Relaxed surfaces of ScHf4Te4 (I4/m)

Miller indices refer to the conventional cell with roughly a = 10.7 Å, c = 3.7 Å. A slab's termination, or an adsorbate's site, needn't be the most stable one. Unless it was free, the lattice is the bulk crystal's, which may come from another functional.

A (110) slab (8 Hf, 2 Sc and 8 Te atoms), relaxed in r2SCAN:
18
Lattice="3.7648 0 0 1.8824 7.6553 0 0 0 27.7209" pbc="T T F"
Te 1.882 6.024 7.443
Hf 1.882 0.499 7.868
Te 3.765 2.636 8.123
Hf 3.765 5.138 9.512
Sc 3.765 0.028 10.086
Hf 1.882 2.571 10.382
Te 1.882 5.147 11.74
Te 3.765 1.801 12.526
Hf 3.765 7.216 12.615
Hf 3.765 0.439 15.106
Te 3.765 5.855 15.195
Te 1.882 2.508 15.981
Hf 1.882 5.084 17.338
Sc 3.765 7.627 17.635
Hf 3.765 2.517 18.209
Te 3.765 5.019 19.598
Hf 1.882 7.156 19.853
Te 1.882 1.631 20.278

A (110) slab with H added as an adsorbate (1 H, 16 Hf, 4 Sc and 16 Te atoms), relaxed in r2SCAN with the first 18 atoms held:
37
Lattice="7.5296 0 0 1.8824 7.6553 0 0 0 27.7209" pbc="T T F"
Te 1.882 6.024 6.193
Te 5.647 6.024 6.193
Hf 1.882 0.499 6.618
Hf 5.647 0.499 6.618
Te 3.765 2.636 6.873
Te 7.53 2.636 6.873
Hf 3.765 5.138 8.262
Hf 7.53 5.138 8.262
Sc 3.765 0.028 8.836
Sc 7.53 0.028 8.836
Hf 1.882 2.571 9.132
Hf 5.647 2.571 9.132
Te 1.882 5.147 10.49
Te 5.647 5.147 10.49
Te 3.765 1.801 11.276
Te 7.53 1.801 11.276
Hf 3.765 7.216 11.365
Hf 7.53 7.216 11.365
Hf 7.625 0.446 13.876
Hf 3.664 0.462 13.896
Te 7.519 5.939 13.869
Te 3.764 5.801 13.977
Te 5.672 2.495 14.588
Te 1.86 2.554 14.859
Hf 5.854 5.07 16.032
Hf 1.656 5.172 16.052
Sc 3.742 7.632 16.439
Sc 7.548 7.614 16.479
Hf 3.982 2.35 16.932
Hf 7.28 2.536 17.002
Te 3.764 4.914 18.031
Te 7.48 5.207 18.512
Hf 2.185 7.148 18.842
Te 1.859 1.935 18.946
Hf 5.292 7.174 18.869
Te 5.638 1.404 19.211
H 3.73 6.91 20.067

A (110) slab with H added as an adsorbate (1 H, 16 Hf, 4 Sc and 16 Te atoms), relaxed in r2SCAN with the first 18 atoms held:
37
Lattice="7.5296 0 0 1.8824 7.6553 0 0 0 27.7209" pbc="T T F"
Te 1.882 6.024 6.193
Te 5.647 6.024 6.193
Hf 1.882 0.499 6.618
Hf 5.647 0.499 6.618
Te 3.765 2.636 6.873
Te 7.53 2.636 6.873
Hf 3.765 5.138 8.262
Hf 7.53 5.138 8.262
Sc 3.765 0.028 8.836
Sc 7.53 0.028 8.836
Hf 1.882 2.571 9.132
Hf 5.647 2.571 9.132
Te 1.882 5.147 10.49
Te 5.647 5.147 10.49
Te 3.765 1.801 11.276
Te 7.53 1.801 11.276
Hf 3.765 7.216 11.365
Hf 7.53 7.216 11.365
Hf 3.77 0.426 13.822
Hf 7.517 0.441 13.868
Te 7.525 5.841 13.955
Te 3.761 5.862 13.95
Te 1.898 2.491 14.735
Te 5.625 2.508 14.736
Hf 1.896 5.069 16.094
Hf 5.625 5.074 16.095
Sc 3.722 7.624 16.393
Sc 7.563 7.635 16.37
H 3.764 0.535 16.854
Hf 7.534 2.52 16.945
Hf 3.752 2.569 16.993
Te 7.53 5.005 18.339
Te 3.753 5.059 18.381
Hf 1.831 7.17 18.64
Hf 5.688 7.182 18.556
Te 1.865 1.628 19.055
Te 5.655 1.688 19.06

A (110) slab with H added as an adsorbate (1 H, 16 Hf, 4 Sc and 16 Te atoms), relaxed in r2SCAN with the first 18 atoms held:
37
Lattice="7.5296 0 0 1.8824 7.6553 0 0 0 27.7209" pbc="T T F"
Te 1.882 6.024 6.193
Te 5.647 6.024 6.193
Hf 1.882 0.499 6.618
Hf 5.647 0.499 6.618
Te 3.765 2.636 6.873
Te 7.53 2.636 6.873
Hf 3.765 5.138 8.262
Hf 7.53 5.138 8.262
Sc 3.765 0.028 8.836
Sc 7.53 0.028 8.836
Hf 1.882 2.571 9.132
Hf 5.647 2.571 9.132
Te 1.882 5.147 10.49
Te 5.647 5.147 10.49
Te 3.765 1.801 11.276
Te 7.53 1.801 11.276
Hf 3.765 7.216 11.365
Hf 7.53 7.216 11.365
Hf 3.765 0.447 13.857
Hf 7.535 0.449 13.882
Te 3.769 5.857 13.935
Te 7.535 5.874 13.929
Te 1.89 2.527 14.713
Te 5.643 2.519 14.699
Hf 1.861 5.092 16.052
Hf 5.674 5.101 16.066
Sc 3.715 7.639 16.384
Sc 7.566 7.63 16.398
Hf 3.786 2.494 16.935
Hf 7.519 2.567 16.92
Te 3.783 5.006 18.287
Te 7.536 5.107 18.326
Hf 5.577 7.196 18.542
Hf 2.042 7.149 18.866
Te 5.676 1.608 19.001
Te 1.887 1.736 19.011
H 9.111 6.687 20.594

A (110) slab (16 Hf, 4 Sc and 16 Te atoms), relaxed in r2SCAN with the first 18 atoms held:
36
Lattice="7.5296 0 0 1.8824 7.6553 0 0 0 27.7209" pbc="T T F"
Te 1.882 6.024 6.193
Te 5.647 6.024 6.193
Hf 1.882 0.499 6.618
Hf 5.647 0.499 6.618
Te 3.765 2.636 6.873
Te 7.53 2.636 6.873
Hf 3.765 5.138 8.262
Hf 7.53 5.138 8.262
Sc 3.765 0.028 8.836
Sc 7.53 0.028 8.836
Hf 1.882 2.571 9.132
Hf 5.647 2.571 9.132
Te 1.882 5.147 10.49
Te 5.647 5.147 10.49
Te 3.765 1.801 11.276
Te 7.53 1.801 11.276
Hf 3.765 7.216 11.365
Hf 7.53 7.216 11.365
Hf 3.748 0.438 13.854
Hf 7.535 0.438 13.852
Te 3.76 5.842 13.947
Te 7.525 5.863 13.942
Te 1.875 2.513 14.736
Te 5.646 2.498 14.723
Hf 1.86 5.084 16.089
Hf 5.659 5.077 16.084
Sc 3.754 7.629 16.376
Sc 7.529 7.62 16.391
Hf 3.777 2.501 16.952
Hf 7.509 2.524 16.962
Te 3.762 4.996 18.326
Te 7.521 5.034 18.362
Hf 1.92 7.145 18.602
Hf 5.599 7.155 18.597
Te 5.646 1.597 19.038
Te 1.874 1.658 19.015
